Relaxed crystal structures

Pb6Cu2S7 (R-3), relaxed in r2SCAN:
{"group": "R-3", "cell": {"a": 10.943, "c": 10.588}, "sites": [["Cu", "6c", 0, 0, 0.1296], ["Pb", "18f", 0.4197, 0.1399, -0.0031], ["S", "18f", 0.0433, 0.2242, 0.1658], ["S", "3b", 0, 0, 0.5]]}

SrPb5Cu2S7 (P1), relaxed in r2SCAN:
{"group": "P1", "cell": {"a": 7.239, "b": 7.241, "c": 7.259, "alpha": 98.26, "beta": 98.04, "gamma": 98.05}, "sites": [["Cu", "1a", 0.1296, 0.1296, 0.1296], ["Cu", "1a", 0.8674, 0.8658, 0.8747], ["Sr", "1a", 0.4093, 0.7083, 0.8635], ["Pb", "1a", 0.8499, 0.4103, 0.7207], ["Pb", "1a", 0.7135, 0.8513, 0.4218], ["Pb", "1a", 0.5814, 0.2744, 0.1464], ["Pb", "1a", 0.1365, 0.5773, 0.2892], ["Pb", "1a", 0.2791, 0.1375, 0.5848], ["S", "1a", 0.2059, 0.3468, 0.9436], ["S", "1a", 0.9381, 0.2026, 0.3474], ["S", "1a", 0.3423, 0.9379, 0.215], ["S", "1a", 0.7835, 0.6478, 0.0594], ["S", "1a", 0.0532, 0.7857, 0.6558], ["S", "1a", 0.649, 0.0535, 0.7943], ["S", "1a", 0.4927, 0.4964, 0.5048]]}

BaPb6Cu2S8 (P4332), relaxed in r2SCAN:
{"group": "P4_332", "cell": {"a": 12.025}, "sites": [["Ba", "4b", 0.625, 0.625, 0.625], ["Pb", "12d", 0.125, 0.3682, 0.8818], ["Pb", "12d", 0.125, 0.6183, 0.6317], ["Cu", "8c", 0.1916, 0.1916, 0.1916], ["S", "8c", 0.3902, 0.3902, 0.3902], ["S", "24e", 0.3666, 0.1376, 0.1325]]}

SrPb6Cu2S8 (C222), relaxed in r2SCAN:
{"group": "C222", "cell": {"a": 16.979, "b": 11.892, "c": 8.329}, "sites": [["Sr", "4e", 0.1247, 0, 0], ["Pb", "4e", 0.3711, 0, 0], ["Pb", "4f", 0.1228, 0, 0.5], ["Pb", "4f", 0.3711, 0, 0.5], ["Pb", "8l", -0.0017, 0.2524, 0.249], ["Pb", "4k", 0.25, 0.25, 0.2527], ["Cu", "8l", 0.3123, 0.3135, 0.7471], ["S", "4i", 0, 0, 0.2479], ["S", "4j", 0, 0.5, 0.2496], ["S", "8l", 0.247, 0.0094, 0.7498], ["S", "8l", 0.1307, 0.2497, 0.5143], ["S", "8l", 0.1294, 0.2484, 0.9827]]}

SrPb6Cu2Se2S6 (P1), relaxed in r2SCAN:
{"group": "P1", "cell": {"a": 7.336, "b": 7.354, "c": 10.213, "alpha": 116.55, "beta": 116.41, "gamma": 69.86}, "sites": [["Cu", "1a", 0.1296, 0.1296, 0.1296], ["Cu", "1a", 0.8649, 0.8653, 0.8716], ["Sr", "1a", 0.6338, 0.122, 0.235], ["Pb", "1a", 0.1199, 0.6312, 0.2396], ["Pb", "1a", 0.359, 0.8743, 0.7585], ["Pb", "1a", 0.8693, 0.3581, 0.7598], ["Pb", "1a", 0.4835, 0.5099, -0.0021], ["Pb", "1a", 0.2358, 0.2567, 0.4951], ["Pb", "1a", 0.7383, 0.7606, 0.5051], ["S", "1a", 0.2444, 0.2435, 0.0047], ["S", "1a", 0.7489, 0.7461, 0.9921], ["S", "1a", 0.3665, 0.8915, 0.2404], ["S", "1a", 0.8943, 0.3642, 0.243], ["S", "1a", 0.6364, 0.1045, 0.7619], ["S", "1a", 0.1085, 0.6352, 0.7629], ["Se", "1a", 0.4993, 0.4969, 0.4988], ["Se", "1a", -0.0026, 0.9983, 0.4981]]}

Sr2Pb5Cu2S8 (Cccm), relaxed in r2SCAN:
{"group": "Cccm", "cell": {"a": 16.993, "b": 11.93, "c": 8.351}, "sites": [["Sr", "8g", 0.3721, 0, 0.25], ["Pb", "8g", 0.1239, 0, 0.25], ["Pb", "8l", 0.0017, 0.2484, 0], ["Pb", "4f", 0.25, 0.75, 0], ["Cu", "8l", 0.3128, 0.3154, 0], ["S", "4c", 0, 0, 0], ["S", "4d", 0, 0.5, 0], ["S", "8l", 0.2473, 0.0072, 0], ["S", "16m", 0.1299, 0.2493, 0.7661]]}

Sr2Pb5Cu2S8 (P-1), relaxed in r2SCAN:
{"group": "P-1", "cell": {"a": 7.27, "b": 7.312, "c": 10.14, "alpha": 116.71, "beta": 116.62, "gamma": 69.89}, "sites": [["Cu", "2i", 0.1297, 0.132, 0.1262], ["Sr", "2i", 0.6392, 0.1283, 0.2494], ["Pb", "2i", 0.1268, 0.6382, 0.2459], ["Pb", "2i", 0.2493, 0.2493, 0.4966], ["Pb", "1e", 0.5, 0.5, 0], ["S", "2i", 0.249, 0.2488, 0.0061], ["S", "2i", 0.3639, 0.894, 0.24], ["S", "2i", 0.892, 0.3657, 0.2423], ["S", "1h", 0.5, 0.5, 0.5], ["S", "1b", 0, 0, 0.5]]}

Sr4Pb3Cu2S8 (C2/m), relaxed in r2SCAN:
{"group": "C2/m", "cell": {"a": 11.967, "b": 8.385, "c": 10.12, "beta": 123.02}, "sites": [["Sr", "8j", 0.3827, 0.255, 0.2469], ["Pb", "4i", 0.2482, 0, 0.4949], ["Pb", "2b", 0, 0.5, 0], ["Cu", "4i", 0.1297, 0, 0.1253], ["S", "4i", 0.2511, 0, 0.0074], ["S", "8j", 0.1294, 0.2356, 0.2415], ["S", "2d", 0, 0.5, 0.5], ["S", "2c", 0, 0, 0.5]]}

Sr3Pb4Cu2S8 (P-1), relaxed in r2SCAN:
{"group": "P-1", "cell": {"a": 8.366, "b": 9.471, "c": 12.658, "alpha": 81.3, "beta": 70.55, "gamma": 63.83}, "sites": [["Cu", "2i", 0.9012, 0.13, 0.0675], ["Cu", "2i", 0.9671, 0.6306, 0.4353], ["Pb", "1d", 0.5, 0, 0], ["Pb", "1h", 0.5, 0.5, 0.5], ["Pb", "2i", 0.7547, 0.4927, 0.9993], ["Pb", "2i", 0.7498, 0.0006, 0.5011], ["Pb", "2i", 0.9895, 0.2679, 0.2588], ["Sr", "2i", 0.4794, 0.2678, 0.2588], ["Sr", "2i", 0.2399, 0.7708, 0.2401], ["Sr", "2i", 0.7471, 0.7649, 0.242], ["S", "2i", 0.1119, 0.2405, 0.0072], ["S", "2i", 0.6373, 0.2436, 0.0087], ["S", "2i", 0.118, 0.7421, 0.4921], ["S", "2i", 0.6452, 0.7448, 0.492], ["S", "2i", 0.8632, 0.0222, 0.2461], ["S", "2i", 0.1093, 0.5212, 0.2579], ["S", "2i", 0.6151, 0.5163, 0.2475], ["S", "2i", 0.3679, 0.0119, 0.2508]]}
